Relaxed crystal structures

CrRuF7 (P-1), relaxed in r2SCAN+U:
{"group": "P-1", "cell": {"a": 6.599, "b": 4.869, "c": 7.259, "alpha": 89.46, "beta": 87.28, "gamma": 69.3}, "sites": [["Cr", "2i", 0.7794, 0.8629, 0.7859], ["Ru", "2i", 0.7839, 0.8477, 0.2829], ["F", "2i", 0.654, 0.2211, 0.8795], ["F", "2i", 0.7975, 0.6997, 0.0311], ["F", "2i", 0.9344, 0.1071, 0.1929], ["F", "2i", 0.0671, 0.5423, 0.3149], ["F", "2i", 0.2174, -0.0013, 0.4664], ["F", "2i", 0.3496, 0.3905, 0.6214], ["F", "2i", 0.4996, 0.8372, 0.7435]]}

CrReF6 (P-1), relaxed in r2SCAN+U:
{"group": "P-1", "cell": {"a": 5.073, "b": 5.099, "c": 5.508, "alpha": 63.67, "beta": 89.56, "gamma": 61.55}, "sites": [["Cr", "1a", 0, 0, 0], ["Re", "1f", 0.5, 0, 0.5], ["F", "2i", 0.1297, 0.1295, 0.2518], ["F", "2i", 0.2479, 0.1382, 0.744], ["F", "2i", 0.4137, 0.4653, 0.2666]]}
